Relaxed point defects in Sr5Ga6O14 (P21/c)

Each is one defect in a periodic cell, named by the atoms that it adds and removes. Nearby atoms may have rearranged, and its site needn't be the most stable one. Unless it was free, the lattice is the bulk crystal's, which may come from another functional.

One interstitial Ga atom (Ga25O56Sr20, charge +3), loosely relaxed in r2SCAN:
101
Lattice="8.1561 -8.1903 -0.0255 -8.1561 -8.1903 0.0255 -7.7474 0 -10.8604" pbc="T T T"
Sr 0.389 -8.188 -10.655
Sr -9.172 -3.177 -10.728
Sr -9.03 -11.466 -10.539
O -8.557 -5.978 -9.853
O -8.658 -14.004 -9.797
O -3.055 -11.958 -9.627
O -11.162 -11.664 -9.586
O -3.156 -8.192 -9.64
O -11.202 -8.234 -9.386
O -5.04 -5.833 -9.358
O -5.825 -0.972 -9.42
O -5.187 -14.361 -9.304
O -6.016 -8.716 -9.28
O -6.295 -11.58 -9.103
O -0.846 -9.658 -9.063
O -8.606 -9.625 -9.017
Ga -4.69 -7.571 -8.788
O -7.004 -3.447 -8.812
Ga -12.866 -7.849 -8.691
Ga -6.918 -10.01 -8.293
Ga -5.705 -13.028 -8.108
Ga -10.019 -8.84 -8.115
Ga -2.241 -8.673 -8.1
Ga -5.842 -4.751 -8.12
Ga -8.595 -6.009 -8.049
Ga -0.67 -5.917 -8.027
Ga -2.907 -11.917 -7.854
Ga -0.384 -10.877 -7.764
Ga -2.909 -3.432 -7.823
Ga -5.967 -1.923 -7.838
O -9.333 -4.401 -7.292
O -4.784 -3.44 -7.252
O -7.17 -13.638 -7.166
O -4.03 -7.847 -7.08
O -1.089 -7.527 -7.142
O -9.499 -7.34 -7.116
O -6.927 -5.851 -7.107
O -1.87 -4.787 -7.11
O -2.355 -10.28 -6.995
O -5.028 -0.344 -6.989
O -4.317 -12.646 -6.907
O -10.493 -10.114 -6.832
O 0.818 -10.202 -6.522
O -6.872 -9.977 -6.475
Sr -6.064 -7.714 -5.823
Sr 1.381 -7.322 -5.762
Sr -8.141 -12.098 -5.525
Sr -4.534 -10.539 -5.354
Sr -2.937 -6.279 -5.399
Sr -3.114 -14.419 -5.306
Sr -7.666 -4.506 -5.089
Sr -4.418 -1.993 -5.111
Sr -1.066 -9.066 -5.043
Sr -9.06 -8.726 -5.027
O -0.649 -6.343 -4.471
O -3.293 -8.683 -4.242
O -8.977 -6.345 -4.236
O -3.284 -4.118 -4.054
O -3.104 -0.284 -4.107
O -3.374 -12.275 -3.957
O 2.858 -6.284 -3.991
O -5.385 -6.208 -3.968
O -6.242 -11.648 -3.832
O 2.133 -11.539 -3.734
O -0.645 -11.003 -3.708
O -6.733 -8.812 -3.683
O 1.348 -8.824 -3.724
O -0.754 -2.517 -3.71
Ga -4.999 -12.82 -3.121
Ga -4.834 -4.624 -3.098
Ga -2.106 -11.656 -2.763
Ga -7.249 -10.416 -2.834
Ga 0.943 -10.432 -2.83
Ga -2.099 -3.407 -2.83
Ga -5.951 -7.464 -2.66
Ga 2.228 -7.506 -2.719
Ga -0.729 -6.277 -2.658
Ga -0.824 -14.567 -2.445
Ga -3.106 -8.653 -2.424
Ga 5.074 -8.648 -2.316
O -1.828 -7.493 -1.787
O 0.88 -6.67 -1.779
O -1.265 -4.707 -1.799
O -1.407 -12.972 -1.658
O -7.309 -6.74 -1.653
O -2.649 -10.294 -1.62
O -2.863 -2.199 -1.644
O -4.647 -8.094 -1.531
O 3.456 -8.134 -1.532
O 6.35 -7.609 -1.51
O 3.325 -4.52 -1.36
O -4.732 -4.665 -1.315
O 0.824 -2.324 -1.051
O 0.858 -10.507 -1.021
Sr 1.325 -13.05 -0.305
Sr 1.194 -4.81 -0.33
Sr -4.79 -10.311 -0.241
Sr -0.097 -8.211 -0.088
Sr 4.853 -6.004 -0.106
Sr 3.274 -10.253 -0.024
Sr -3.283 -6.141 -0.047

One interstitial Ga atom (Ga25O56Sr20, charge +1), loosely relaxed in r2SCAN:
101
Lattice="8.1561 -8.1903 -0.0255 -8.1561 -8.1903 0.0255 -7.7474 0 -10.8604" pbc="T T T"
Sr -12.601 -10.344 -10.774
Sr -15.874 -8.185 -10.819
Sr -11.128 -6.086 -10.838
Sr -9.338 -3.189 -10.617
Sr -9.029 -11.767 -10.37
O -8.618 -14.168 -9.803
O -8.959 -5.444 -9.802
O -11.177 -11.935 -9.494
O -3.206 -11.664 -9.465
Ga -6.722 -7.209 -9.495
O -11.217 -8.277 -9.433
O -2.895 -8.312 -9.374
O -5.027 -14.233 -9.336
O -8.584 -9.693 -9.186
O -14.053 -8.86 -9.203
O -4.978 -6.249 -9.176
O -6.223 -3.463 -9.181
O -6.551 -11.699 -9.092
O -0.367 -9.785 -9.109
O -5.759 -8.924 -9.039
Ga -12.782 -7.711 -8.532
Ga -4.339 -7.884 -8.345
Ga -6.867 -1.937 -8.281
Ga -7.009 -10.111 -8.239
Ga -9.974 -8.894 -8.229
Ga -5.645 -12.995 -8.088
Ga -1.691 -8.988 -8.134
Ga -8.823 -5.864 -8.052
Ga -5.562 -4.791 -8.101
Ga -0.492 -6.027 -8.013
Ga -2.914 -11.767 -7.689
Ga -2.82 -3.642 -7.724
O -9.141 -7.539 -7.262
O -7.068 -5.568 -7.308
O -7.021 -13.795 -7.149
O -0.926 -7.624 -7.147
O -1.553 -4.811 -7.082
O -1.685 -12.955 -6.989
O -10.597 -10.142 -6.98
O -2.437 -10.137 -6.884
O -4.488 -15.908 -6.759
O -4.486 -12.336 -6.824
O -4.372 -4.237 -6.839
O -4.467 -7.798 -6.584
O 1.188 -10.073 -6.491
O -7.094 -9.983 -6.439
Sr 1.536 -7.492 -5.778
Sr -6.659 -7.423 -5.779
Sr -7.968 -4.105 -5.458
Sr -3.207 -14.3 -5.384
Sr -7.934 -12.282 -5.408
Sr -4.666 -10.227 -5.353
Sr -3.087 -6.167 -5.403
Sr -4.579 -2.044 -5.44
Sr -9.309 -8.857 -5.121
Sr -1.111 -8.945 -5.035
O -0.696 -6.389 -4.441
O -8.903 -6.339 -4.385
O -3.238 -8.739 -4.098
O -3.281 -0.394 -4.143
O -3.306 -4.044 -4.024
O -3.385 -12.149 -3.869
O -5.26 -6.266 -3.918
O 2.792 -6.205 -3.872
O -6.107 -3.453 -3.871
O -6.215 -11.578 -3.722
O -0.683 -10.873 -3.66
O -6.781 -8.78 -3.712
O -0.749 -2.535 -3.746
O 1.392 -8.836 -3.639
Ga -4.866 -4.608 -3.142
Ga -4.958 -12.741 -3.039
Ga 1.006 -10.51 -2.905
Ga -7.286 -10.347 -2.829
Ga -2.123 -3.337 -2.825
Ga -2.107 -11.556 -2.689
Ga -5.953 -7.475 -2.687
Ga -0.822 -14.494 -2.592
Ga 2.18 -7.461 -2.64
Ga -0.837 -6.247 -2.644
Ga 5.012 -8.625 -2.373
Ga -3.242 -8.653 -2.318
O -2.087 -7.312 -1.77
O -7.318 -6.66 -1.753
O -1.2 -4.61 -1.829
O -1.41 -12.953 -1.683
O 6.332 -7.552 -1.663
O 0.713 -6.807 -1.707
O -2.861 -2.134 -1.612
O 3.464 -8.049 -1.454
O -2.554 -10.213 -1.437
O -4.812 -8.212 -1.441
O -4.718 -4.559 -1.344
O 3.282 -4.541 -1.256
O 0.927 -10.642 -1.088
O 0.779 -2.22 -1.043
Sr -0.54 -8.731 -0.613
Sr 1.028 -4.698 -0.476
Sr 1.374 -13.075 -0.314
Sr 3.248 -10.237 -0.057
Sr 4.775 -6.151 -0.075

One interstitial Ga atom (Ga25O56Sr20, charge +2, atomic moments summing to 0.5 μB), loosely relaxed in r2SCAN:
101
Lattice="8.1561 -8.1903 -0.0255 -8.1561 -8.1903 0.0255 -7.7474 0 -10.8604" pbc="T T T"
Sr 0.389 -8.192 -10.65
Sr -9.171 -3.188 -10.716
Sr -9.021 -11.472 -10.531
O -8.58 -5.978 -9.866
O -8.655 -14.013 -9.805
O -3.064 -11.955 -9.631
O -11.149 -11.675 -9.586
O -3.158 -8.187 -9.643
O -11.206 -8.249 -9.404
O -5.059 -5.841 -9.384
O -5.826 -0.953 -9.414
O -5.194 -14.354 -9.326
O -6.01 -8.732 -9.289
O -6.313 -11.589 -9.109
O -0.848 -9.658 -9.067
O -8.606 -9.623 -9.021
Ga -4.696 -7.568 -8.791
O -6.994 -3.455 -8.806
Ga -12.858 -7.834 -8.68
Ga -6.92 -10.014 -8.292
Ga -5.703 -13.032 -8.109
Ga -10.03 -8.847 -8.118
Ga -2.247 -8.68 -8.1
Ga -8.611 -6.017 -8.056
Ga -5.827 -4.767 -8.095
Ga -0.668 -5.924 -8.032
Ga -2.908 -11.922 -7.852
Ga -0.378 -10.88 -7.76
Ga -2.912 -3.44 -7.815
Ga -5.959 -1.921 -7.834
O -9.34 -4.409 -7.283
O -7.172 -13.641 -7.166
O -4.776 -3.43 -7.237
O -4.035 -7.863 -7.083
O -1.092 -7.531 -7.141
O -9.525 -7.344 -7.116
O -6.946 -5.875 -7.11
O -1.855 -4.788 -7.111
O -2.357 -10.279 -6.99
O -5.017 -0.325 -6.976
O -4.327 -12.641 -6.899
O -10.475 -10.123 -6.824
O 0.816 -10.188 -6.515
O -6.875 -9.977 -6.471
Sr -6.062 -7.71 -5.829
Sr 1.382 -7.323 -5.765
Sr -8.145 -12.092 -5.534
Sr -4.531 -10.532 -5.363
Sr -2.944 -6.273 -5.419
Sr -3.113 -14.414 -5.318
Sr -7.663 -4.501 -5.108
Sr -4.411 -1.993 -5.117
Sr -1.065 -9.067 -5.048
Sr -9.058 -8.723 -5.033
O -0.652 -6.339 -4.472
O -3.289 -8.683 -4.24
O -8.974 -6.34 -4.238
O -3.278 -4.118 -4.054
O -3.098 -0.281 -4.105
O -3.375 -12.269 -3.956
O 2.86 -6.282 -3.99
O -5.379 -6.214 -3.966
O -6.242 -11.646 -3.835
O 2.136 -11.537 -3.734
O -0.643 -11.002 -3.707
O -6.734 -8.811 -3.685
O 1.347 -8.821 -3.722
O -0.752 -2.513 -3.711
Ga -4.998 -12.817 -3.121
Ga -4.83 -4.626 -3.104
Ga -2.105 -11.654 -2.762
Ga -7.247 -10.414 -2.834
Ga 0.945 -10.431 -2.83
Ga -2.097 -3.403 -2.828
Ga -5.949 -7.466 -2.659
Ga 2.229 -7.503 -2.718
Ga -0.73 -6.274 -2.659
Ga -0.824 -14.565 -2.448
Ga -3.103 -8.655 -2.422
Ga 5.077 -8.647 -2.315
O -1.828 -7.489 -1.784
O 0.879 -6.667 -1.777
O -1.26 -4.702 -1.799
O -1.405 -12.97 -1.657
O -7.309 -6.741 -1.653
O -2.646 -10.294 -1.613
O -2.858 -2.197 -1.638
O -4.647 -8.1 -1.529
O 3.458 -8.133 -1.531
O 6.351 -7.605 -1.509
O 3.323 -4.513 -1.359
O -4.73 -4.668 -1.321
O 0.86 -10.504 -1.02
O 0.828 -2.321 -1.05
Sr 1.328 -13.047 -0.312
Sr 1.193 -4.806 -0.32
Sr -4.785 -10.306 -0.219
Sr -0.096 -8.203 -0.079
Sr 4.847 -5.999 -0.099
Sr 3.273 -10.248 -0.017
Sr -3.289 -6.143 -0.04

O in place of one Sr atom (Ga24O57Sr19, charge -2), loosely relaxed in r2SCAN:
100
Lattice="8.1561 -8.1903 -0.0255 -8.1561 -8.1903 0.0255 -7.7474 0 -10.8604" pbc="T T T"
Sr -9.071 -2.831 -10.789
Sr -7.276 -15.92 -10.645
Sr -8.525 -11.918 -10.607
O -8.694 -6.033 -9.833
O -8.712 -14.197 -9.743
O -10.974 -11.897 -9.618
O -2.951 -10.439 -9.524
O -2.737 -11.968 -9.442
O -11.077 -8.305 -9.366
O -5.149 -6.028 -9.404
O -5 -14.429 -9.318
O -5.992 -8.854 -9.335
O -3.015 -7.955 -9.316
O -6.318 -11.683 -9.222
O -5.689 -0.876 -9.16
O -8.582 -9.937 -9.134
O -0.321 -9.406 -9.14
O -6.657 -3.52 -9.093
Ga -4.713 -7.709 -8.656
Ga -12.648 -7.834 -8.466
Ga -6.891 -10.133 -8.33
Ga -6.96 -1.887 -8.251
Ga -5.681 -13.101 -8.24
Ga -9.886 -9.061 -8.183
Ga -1.914 -8.973 -8.249
Ga -5.728 -4.816 -8.136
Ga -8.703 -6.077 -8.034
Ga -0.652 -6.084 -7.979
Ga -2.83 -3.666 -7.841
Ga -2.806 -11.905 -7.572
O -7.093 -13.797 -7.234
O -9.007 -7.737 -7.201
O -7.08 -5.625 -7.165
O -1.131 -7.645 -7.091
O -4.473 -12.428 -6.965
O -9.803 -4.999 -6.968
O -1.661 -4.846 -7.036
O -4.457 -4.147 -7.003
O -2.349 -10.253 -6.877
O -10.608 -10.223 -6.926
O -4.601 -7.827 -6.835
O -4.494 -15.988 -6.685
O -6.98 -10.098 -6.51
O 1.128 -10.02 -6.458
Sr -6.681 -7.581 -5.843
Sr 1.485 -7.479 -5.818
Sr -4.633 -10.262 -5.471
Sr -3.191 -6.245 -5.517
Sr 0.151 -4.086 -5.487
Sr -7.969 -4.231 -5.358
Sr -4.611 -2.07 -5.433
Sr -3.236 -14.386 -5.309
Sr -1.118 -8.973 -5.066
Sr -9.337 -8.885 -4.997
O -0.745 -6.364 -4.432
O -8.993 -6.381 -4.346
O -3.302 -8.628 -4.192
O 4.852 -8.574 -4.116
O -3.39 -4.107 -4.081
O -3.484 -12.167 -4.014
O -5.394 -6.236 -4.019
O 2.727 -6.201 -3.936
O 1.983 -11.574 -3.826
O -6.238 -11.513 -3.822
O -0.788 -10.933 -3.704
O 1.339 -8.807 -3.727
O -0.792 -2.639 -3.698
O -6.94 -8.731 -3.635
Ga -5.048 -12.726 -3.108
Ga -4.971 -4.624 -3.134
Ga 0.851 -10.427 -2.911
Ga -2.251 -11.599 -2.758
Ga -7.315 -10.373 -2.809
Ga -2.223 -3.47 -2.825
Ga 2.18 -7.493 -2.685
Ga -6.047 -7.376 -2.687
Ga -0.839 -6.301 -2.623
Ga -0.836 -14.527 -2.535
Ga -3.237 -8.633 -2.384
Ga 5.03 -8.654 -2.301
O -1.706 -13.05 -1.766
O -7.299 -6.404 -1.762
O -1.29 -4.692 -1.757
O -1.97 -7.466 -1.714
O 0.761 -6.769 -1.746
O -2.918 -2.205 -1.665
O -2.809 -10.274 -1.607
O 6.464 -7.705 -1.61
O -4.816 -8.11 -1.51
O 3.451 -8.058 -1.496
O -4.609 -4.588 -1.389
O 3.217 -4.525 -1.336
O 0.687 -10.335 -1.129
O 0.878 -2.275 -1.03
Sr 2.984 -10.644 -0.265
Sr 1.08 -4.893 -0.293
Sr 4.805 -6.047 -0.055
Sr -4.753 -10.413 -0.03
Sr -0.233 -8.284 -0.034
Sr -3.379 -6.117 -0.047

O in place of one Sr atom (Ga24O57Sr19, charge -4), loosely relaxed in r2SCAN:
100
Lattice="8.1561 -8.1903 -0.0255 -8.1561 -8.1903 0.0255 -7.7474 0 -10.8604" pbc="T T T"
Sr -7.727 -16.327 -10.772
Sr -12.657 -10.345 -10.764
Sr -4.438 -10.242 -10.848
Sr -3.019 -6.164 -10.8
Sr -7.79 -8.158 -10.696
Sr -11.209 -6.253 -10.618
Sr -9.155 -11.583 -10.498
Sr -9.149 -3.418 -10.408
O -8.783 -14.121 -9.796
O -8.699 -5.898 -9.782
O -3.168 -11.944 -9.584
O -11.458 -8.701 -9.505
O -3.065 -3.794 -9.496
O -5.277 -14.379 -9.368
O -3.205 -8.292 -9.398
O -5.231 -6.126 -9.33
O -5.991 -9.022 -9.166
O -6.513 -3.488 -9.201
O -6.005 -0.697 -9.202
O -8.761 -9.74 -9.098
O -0.576 -9.669 -9.064
O -6.72 -11.788 -9.033
Ga -4.79 -7.773 -8.518
Ga -12.786 -7.781 -8.398
Ga -7.02 -1.922 -8.296
Ga -7.155 -10.132 -8.186
Ga -10.116 -8.711 -8.172
Ga -5.865 -13.17 -8.087
Ga -2.014 -8.943 -8.106
Ga -5.778 -4.807 -8.082
Ga -0.71 -5.96 -7.998
O -10.905 -6.874 -7.924
Ga -8.963 -6.054 -7.932
Ga -3.066 -11.927 -7.767
Ga -2.916 -3.55 -7.694
O -8.631 -7.807 -7.257
O -1.332 -7.521 -7.154
O -7.209 -13.98 -7.11
O -1.632 -12.811 -7.051
O -2.863 -10.205 -7.105
O -7.211 -5.436 -7.132
O -1.615 -4.678 -6.997
O -4.617 -12.526 -6.886
O -10.722 -10.041 -6.922
O -4.527 -4.11 -6.92
O -4.645 -7.717 -6.727
O 3.147 -7.921 -6.648
O 1.072 -10.197 -6.53
O -7.069 -10.183 -6.376
Sr 0.805 -7.854 -5.729
Sr -6.724 -7.275 -5.709
Sr -3.408 -14.482 -5.56
Sr -0.018 -12.084 -5.45
Sr -4.615 -10.144 -5.389
Sr 0.338 -4.215 -5.351
Sr -4.73 -1.944 -5.402
Sr -3.026 -6.455 -5.339
Sr -9.234 -9.012 -5.153
O -8.933 -6.425 -4.414
O -0.699 -6.268 -4.301
O -3.172 -0.459 -4.089
O -3.446 -8.561 -4.003
O -3.278 -12.19 -3.947
O -5.28 -6.243 -3.886
O 2.854 -6.154 -3.872
O -3.314 -4.059 -3.908
O 1.904 -11.678 -3.751
O -6.103 -11.533 -3.674
O -0.723 -10.535 -3.656
O 1.734 -8.894 -3.671
O -6.799 -8.782 -3.653
O -0.699 -2.651 -3.676
Ga -4.833 -12.721 -3.055
Ga -4.915 -4.592 -3.098
Ga -2.03 -11.476 -2.787
Ga -7.247 -10.372 -2.782
Ga 0.932 -10.359 -2.835
Ga -5.853 -7.511 -2.659
Ga 2.324 -7.461 -2.687
Ga -2.081 -3.424 -2.712
Ga -0.762 -14.503 -2.631
Ga -0.799 -6.363 -2.511
Ga -3.106 -8.681 -2.253
Ga 5.116 -8.659 -2.316
O -1.159 -12.844 -1.828
O 0.864 -6.825 -1.715
O -7.278 -6.704 -1.738
O -1.176 -4.704 -1.693
O -1.81 -15.659 -1.594
O -2.741 -10.358 -1.473
O -1.874 -7.503 -1.516
O -2.696 -2.144 -1.483
O -4.717 -8.158 -1.379
O 3.552 -8.068 -1.439
O -4.74 -4.61 -1.287
O 3.379 -4.601 -1.275
O 0.927 -10.445 -1.004
O 0.806 -2.257 -0.998
Sr 1.281 -12.99 -0.368
Sr 1.21 -4.855 -0.366

O in place of one Sr atom (Ga24O57Sr19, charge -3, atomic moments summing to 0.9 μB), loosely relaxed in r2SCAN:
100
Lattice="8.1561 -8.1903 -0.0255 -8.1561 -8.1903 0.0255 -7.7474 0 -10.8604" pbc="T T T"
Sr -4.422 -10.249 -10.87
Sr -7.734 -16.296 -10.774
Sr -12.656 -10.338 -10.776
Sr -7.791 -8.246 -10.807
Sr -3.029 -6.192 -10.792
Sr -11.199 -6.175 -10.712
Sr -9.171 -11.621 -10.46
Sr -9.105 -3.365 -10.475
O -8.822 -14.129 -9.779
O -8.621 -5.9 -9.816
O -3.113 -11.947 -9.603
O -3.088 -3.712 -9.464
O -5.322 -14.364 -9.397
O -11.431 -8.564 -9.424
O -3.206 -8.355 -9.364
O -5.179 -6.122 -9.285
O -6.005 -9.003 -9.187
O -6.497 -3.495 -9.194
O -5.992 -0.727 -9.233
O -6.739 -11.778 -9.055
O -8.752 -9.731 -9.099
O -0.553 -9.659 -9.074
Ga -4.785 -7.792 -8.502
Ga -12.91 -7.746 -8.409
Ga -7.017 -1.932 -8.3
Ga -7.132 -10.129 -8.195
O -10.951 -6.847 -8.156
Ga -5.899 -13.155 -8.104
Ga -1.994 -8.984 -8.083
Ga -10.06 -8.773 -8.131
Ga -5.738 -4.788 -8.067
Ga -8.814 -6.044 -7.989
Ga -0.729 -5.98 -7.981
Ga -3.058 -11.979 -7.791
Ga -2.912 -3.552 -7.658
O -8.725 -7.76 -7.205
O -7.214 -13.998 -7.12
O -1.346 -7.539 -7.137
O -7.194 -5.405 -7.121
O -1.757 -13.063 -7.042
O -2.696 -10.317 -7.042
O -1.609 -4.679 -6.987
O -4.628 -12.527 -6.92
O -10.717 -10.033 -6.891
O -4.514 -4.114 -6.878
O -4.65 -7.787 -6.707
O -4.985 -16.08 -6.629
O 1.07 -10.192 -6.536
O -7.075 -10.164 -6.388
Sr 0.785 -7.859 -5.713
Sr -6.715 -7.25 -5.672
Sr -3.403 -14.495 -5.496
Sr -0.141 -12.039 -5.488
Sr -4.587 -10.164 -5.407
Sr 0.348 -4.211 -5.353
Sr -4.738 -1.954 -5.378
Sr -3.029 -6.474 -5.332
Sr -9.21 -9.002 -5.088
O -8.932 -6.412 -4.401
O -0.702 -6.261 -4.314
O -3.175 -0.437 -4.089
O -3.464 -8.581 -4.001
O -3.262 -12.19 -3.923
O -5.26 -6.257 -3.869
O 2.879 -6.148 -3.851
O -3.359 -4.008 -3.93
O 1.829 -11.716 -3.786
O -6.085 -11.526 -3.676
O -0.748 -10.504 -3.652
O 1.758 -8.908 -3.68
O -0.694 -2.678 -3.67
O -6.825 -8.777 -3.63
Ga -4.948 -4.578 -3.122
Ga -4.824 -12.711 -3.029
Ga 0.92 -10.363 -2.856
Ga -2.028 -11.46 -2.754
Ga -7.244 -10.388 -2.774
Ga 2.333 -7.47 -2.692
Ga -2.107 -3.424 -2.729
Ga -0.756 -14.483 -2.621
Ga -5.854 -7.519 -2.642
Ga -0.803 -6.354 -2.524
Ga -3.108 -8.682 -2.257
Ga 5.118 -8.645 -2.315
O -1.141 -12.825 -1.808
O 0.864 -6.822 -1.742
O -7.272 -6.693 -1.73
O -1.236 -4.718 -1.696
O -1.812 -15.641 -1.59
O -1.88 -7.497 -1.534
O -2.682 -2.129 -1.492
O -2.727 -10.339 -1.433
O -4.712 -8.16 -1.359
O 3.554 -8.063 -1.428
O -4.759 -4.544 -1.309
O 3.39 -4.575 -1.245
O 0.93 -10.425 -1.022
O 0.817 -2.281 -0.989
Sr 1.263 -12.952 -0.408
Sr 1.22 -4.903 -0.332

O in place of one Ga atom (Ga23O57Sr20, charge +1), loosely relaxed in r2SCAN:
100
Lattice="8.1561 -8.1903 -0.0255 -8.1561 -8.1903 0.0255 -7.7474 0 -10.8604" pbc="T T T"
Sr -12.525 -10.301 -10.836
Sr -7.766 -8.157 -10.833
Sr -11.182 -6.228 -10.768
Sr -9.117 -3.345 -10.56
Sr -9.048 -11.514 -10.476
O -8.642 -14.103 -9.83
O -8.675 -5.849 -9.828
O -11.145 -8.52 -9.608
O -5.129 -14.088 -9.486
O -11.169 -11.877 -9.505
O -3.042 -11.756 -9.525
O -3.055 -8.264 -9.433
O -5.067 -6.055 -9.392
O -5.913 -8.865 -9.224
O -6.568 -11.636 -9.072
O -0.397 -9.664 -9.093
O -6.372 -3.402 -9.081
O -8.619 -9.636 -9.033
O -5.878 -0.572 -9.028
Ga -4.644 -7.7 -8.578
O -12.99 -7.904 -8.503
Ga -6.973 -10.028 -8.228
Ga -10.088 -8.907 -8.181
Ga -1.855 -8.878 -8.187
Ga -5.68 -12.979 -8.137
Ga -5.631 -4.836 -8.113
Ga -7.037 -1.979 -8.125
Ga -0.528 -5.957 -8.043
Ga -8.743 -5.93 -8.017
Ga -2.883 -11.765 -7.732
Ga -2.867 -3.616 -7.733
O -7.025 -13.807 -7.165
O -12.876 -7.938 -7.172
O -1.009 -7.561 -7.178
O -9.43 -7.478 -7.182
O -7.071 -5.585 -7.203
O -1.574 -12.88 -7.058
O -1.559 -4.742 -7.069
O -4.444 -12.397 -6.884
O -10.717 -10.122 -6.91
O -2.494 -10.109 -6.942
O -4.426 -4.231 -6.86
O -4.482 -7.69 -6.78
O 1.111 -10.032 -6.369
O -7.049 -9.932 -6.414
Sr 1.399 -7.466 -5.732
Sr -6.57 -7.426 -5.74
Sr -3.061 -14.289 -5.473
Sr -3.087 -6.16 -5.453
Sr -7.911 -12.268 -5.417
Sr -4.643 -10.218 -5.386
Sr -7.933 -4.144 -5.347
Sr -4.622 -2.175 -5.289
Sr -1.175 -8.976 -5.089
Sr -9.232 -8.901 -5.108
O -8.86 -6.359 -4.409
O -0.656 -6.424 -4.429
O -3.254 -0.412 -4.189
O -3.26 -8.673 -4.074
O -3.292 -12.222 -3.981
O 2.886 -6.244 -4.012
O -3.307 -4.022 -3.969
O -5.234 -6.25 -3.914
O -6.147 -11.597 -3.764
O 2 -11.655 -3.726
O -0.69 -10.807 -3.652
O 1.523 -8.851 -3.695
O -6.701 -8.808 -3.665
O -0.688 -2.578 -3.7
Ga -4.885 -12.786 -3.139
Ga -4.857 -4.62 -3.067
Ga -7.208 -10.393 -2.802
Ga 0.951 -10.403 -2.817
Ga -2.067 -3.39 -2.767
Ga -2.096 -11.592 -2.723
Ga -5.849 -7.494 -2.663
Ga 2.312 -7.478 -2.713
Ga -0.74 -14.498 -2.616
Ga -0.739 -6.322 -2.611
Ga 5.093 -8.662 -2.398
Ga -3.072 -8.674 -2.275
O -7.247 -6.673 -1.76
O 0.911 -6.712 -1.776
O -1.171 -4.695 -1.794
O -1.765 -15.737 -1.684
O -1.266 -12.928 -1.731
O -1.806 -7.496 -1.641
O -2.711 -2.131 -1.556
O -2.691 -10.34 -1.486
O 3.552 -8.074 -1.503
O -4.656 -8.125 -1.426
O 3.419 -4.575 -1.367
O -4.688 -4.571 -1.278
O 0.89 -10.433 -1.004
O 0.897 -2.24 -1.005
Sr 1.284 -12.951 -0.389
Sr 1.292 -4.814 -0.358
Sr 4.842 -6.111 -0.065
Sr 0 -16.321 -0.021
Sr 3.327 -10.224 -0.014

O in place of one Ga atom (Ga23O57Sr20, charge -1), loosely relaxed in r2SCAN:
100
Lattice="8.1561 -8.1903 -0.0255 -8.1561 -8.1903 0.0255 -7.7474 0 -10.8604" pbc="T T T"
Sr -4.441 -10.226 -10.825
Sr -8.043 -8.15 -10.777
Sr -12.496 -10.065 -10.663
Sr -11.302 -6.197 -10.709
Sr -7.342 -16.012 -10.56
Sr -9.19 -11.496 -10.551
Sr -9.034 -3.251 -10.619
O -8.583 -5.776 -9.851
O -8.73 -13.985 -9.818
O -10.741 -8.454 -9.84
O -5.433 -14.267 -9.734
O -2.96 -11.827 -9.592
O -11.239 -11.767 -9.455
O -3.138 -8.302 -9.465
O -4.993 -5.971 -9.362
O -6.214 -11.571 -9.177
O -6.028 -8.732 -9.237
O -0.416 -9.569 -9.143
O -6.409 -3.368 -9.063
O -8.562 -9.876 -8.97
Ga -4.688 -7.655 -8.603
O -6.035 -0.46 -8.479
Ga -5.644 -13.147 -8.317
Ga -6.878 -10.096 -8.273
Ga -10.02 -8.924 -8.262
Ga -1.904 -8.876 -8.238
Ga -5.612 -4.762 -8.094
Ga -7.133 -1.98 -8.076
Ga -8.674 -5.923 -8.047
Ga -0.596 -5.889 -8.032
Ga -2.861 -11.844 -7.794
O -12.879 -8.871 -7.78
Ga -2.872 -3.543 -7.685
O -7.079 -13.7 -7.234
O -9.24 -7.53 -7.249
O -1.088 -7.531 -7.223
O -7.02 -5.573 -7.19
O -4.398 -12.597 -7.016
O -2.533 -10.151 -7.019
O -9.698 -4.73 -7.04
O -1.616 -4.722 -7.017
O -10.622 -10.078 -6.897
O -4.462 -7.684 -6.808
O -4.436 -4.152 -6.821
O -4.6 -16.191 -6.671
O -6.914 -10.008 -6.444
O 0.899 -10.14 -6.308
Sr 1.367 -7.442 -5.868
Sr -6.567 -7.497 -5.827
Sr -3.127 -14.377 -5.541
Sr -3.106 -6.149 -5.461
Sr -7.9 -12.233 -5.423
Sr -4.601 -10.296 -5.428
Sr -7.929 -4.215 -5.304
Sr -4.649 -2.032 -5.323
Sr -1.189 -8.994 -5.136
Sr -9.245 -8.902 -5.124
O -0.66 -6.406 -4.46
O -8.928 -6.413 -4.378
O -3.325 -12.233 -4.055
O -3.287 -8.699 -4.119
O -3.177 -0.436 -4.096
O 2.833 -6.251 -4.037
O -5.274 -6.204 -3.968
O -3.284 -4.018 -3.99
O -6.141 -11.573 -3.758
O 1.991 -11.601 -3.729
O -0.727 -10.813 -3.669
O -6.719 -8.777 -3.692
O 1.487 -8.811 -3.745
O -0.662 -2.536 -3.683
Ga -4.901 -12.806 -3.175
Ga -4.855 -4.574 -3.114
Ga 0.916 -10.346 -2.851
Ga -2.154 -11.596 -2.775
Ga -7.178 -10.35 -2.773
Ga -2.047 -3.383 -2.786
Ga 2.294 -7.481 -2.712
Ga -5.894 -7.438 -2.708
Ga -0.791 -14.556 -2.581
Ga -0.712 -6.307 -2.635
Ga 5.15 -8.687 -2.317
Ga -3.13 -8.648 -2.311
O -1.362 -12.949 -1.771
O -7.259 -6.608 -1.779
O -1.058 -4.645 -1.846
O -1.884 -7.424 -1.734
O 0.885 -6.768 -1.736
O -2.782 -10.34 -1.551
O 6.456 -7.606 -1.571
O -4.709 -8.078 -1.462
O 3.557 -8.088 -1.516
O -2.733 -2.187 -1.539
O 3.457 -4.706 -1.418
O -4.706 -4.542 -1.327
O 0.809 -10.363 -1.043
O 1.016 -2.202 -0.981
Sr 1.258 -12.813 -0.5
Sr 1.357 -4.821 -0.345
Sr 4.852 -6.176 -0.085
